Relaxed structures: Fe(110) on KBr(110) (rock salt structure)

The metal film is strained to fit the substrate, and the learned potential PET-MAD placed it. DFT then relaxed the substrate's upper half and the film's two nearest planes, with the rest of the film rigid.

The substrate's slab alone (12 Br and 12 K atoms), relaxed in r2SCAN+rVV10:
24
Lattice="4.6221 6.5366 0 -9.2442 6.5366 0 0 0 26.4767" pbc="T T F"
Br -4.617 3.266 5.5
Br 0.005 3.266 5.5
K -4.625 6.532 5.529
K -0.003 6.532 5.529
K 4.619 6.532 5.529
Br -4.617 9.803 5.5
K -2.311 3.268 7.754
K 2.311 3.268 7.754
Br -6.933 6.537 7.754
Br -2.311 6.537 7.754
Br 2.311 6.537 7.754
K -2.311 9.805 7.754
Br 0 3.251 10.096
K 0 6.523 10.121
Br -4.621 9.791 10.104
Br -0.003 9.795 10.096
K -9.22 6.522 10.162
K -4.623 6.525 10.153
K -2.315 3.245 12.287
K 2.304 3.262 12.29
K -2.309 9.774 12.294
Br -6.919 6.517 12.428
Br -2.295 6.511 12.398
Br 2.301 6.515 12.388

The substrate's slab alone (12 Br and 12 K atoms), relaxed in r2SCAN+rVV10:
24
Lattice="4.6221 6.5366 0 -9.2442 6.5366 0 0 0 26.4767" pbc="T T F"
Br -4.617 3.266 5.5
Br 0.005 3.266 5.5
K -4.625 6.532 5.529
K -0.003 6.532 5.529
K 4.619 6.532 5.529
Br -4.617 9.803 5.5
K -2.311 3.268 7.754
K 2.311 3.268 7.754
Br -6.933 6.537 7.754
Br -2.311 6.537 7.754
Br 2.311 6.537 7.754
K -2.311 9.805 7.754
K 0 0 10.065
Br -4.622 3.268 10.065
Br 0 3.268 10.065
K -4.622 6.537 10.065
K 0 6.537 10.065
Br -4.622 9.805 10.065
K -2.313 3.263 12.29
Br -6.935 6.531 12.313
Br -2.313 6.531 12.313
Br 2.309 6.531 12.313
K -6.935 9.8 12.29
K -2.313 9.8 12.29

The strained film alone (64 Fe atoms), relaxed in r2SCAN+rVV10:
64
Lattice="4.6221 6.5366 0 -9.2442 6.5366 0 0 0 26.4767" pbc="T T F"
Fe -0.365 0.662 14.557
Fe -2.676 2.297 14.557
Fe -0.365 3.114 14.557
Fe -4.987 3.931 14.557
Fe 1.946 3.931 14.557
Fe -2.676 4.748 14.557
Fe -7.298 5.565 14.557
Fe -0.365 5.565 14.557
Fe -4.987 6.382 14.557
Fe 1.946 6.382 14.557
Fe -2.676 7.199 14.557
Fe -7.298 8.016 14.557
Fe -0.365 8.016 14.557
Fe -4.987 8.833 14.557
Fe -2.676 9.65 14.557
Fe -4.987 11.284 14.557
Fe -1.518 1.482 16.579
Fe 0.793 2.299 16.579
Fe -3.829 3.117 16.579
Fe -1.518 3.934 16.579
Fe -6.14 4.751 16.579
Fe 0.793 4.751 16.579
Fe -3.829 5.568 16.579
Fe 3.104 5.568 16.579
Fe -8.451 6.385 16.579
Fe -1.518 6.385 16.579
Fe -6.14 7.202 16.579
Fe 0.793 7.202 16.579
Fe -3.829 8.019 16.579
Fe -1.518 8.836 16.579
Fe -6.14 9.653 16.579
Fe -3.829 10.47 16.579
Fe -0.354 0.678 18.619
Fe -2.665 2.312 18.619
Fe -0.354 3.129 18.619
Fe -4.976 3.946 18.619
Fe 1.957 3.946 18.619
Fe -2.665 4.763 18.619
Fe -7.287 5.58 18.619
Fe -0.354 5.58 18.619
Fe -4.976 6.397 18.619
Fe 1.957 6.397 18.619
Fe -2.665 7.214 18.619
Fe -7.287 8.032 18.619
Fe -0.354 8.032 18.619
Fe -4.976 8.849 18.619
Fe -2.665 9.666 18.619
Fe -4.976 11.3 18.619
Fe -1.509 1.495 20.637
Fe 0.802 2.312 20.637
Fe -3.82 3.129 20.637
Fe -1.509 3.946 20.637
Fe -6.131 4.763 20.637
Fe 0.802 4.763 20.637
Fe -3.82 5.58 20.637
Fe 3.113 5.58 20.637
Fe -8.442 6.397 20.637
Fe -1.509 6.397 20.637
Fe -6.131 7.214 20.637
Fe 0.802 7.214 20.637
Fe -3.82 8.031 20.637
Fe -1.509 8.849 20.637
Fe -6.131 9.666 20.637
Fe -3.82 10.483 20.637
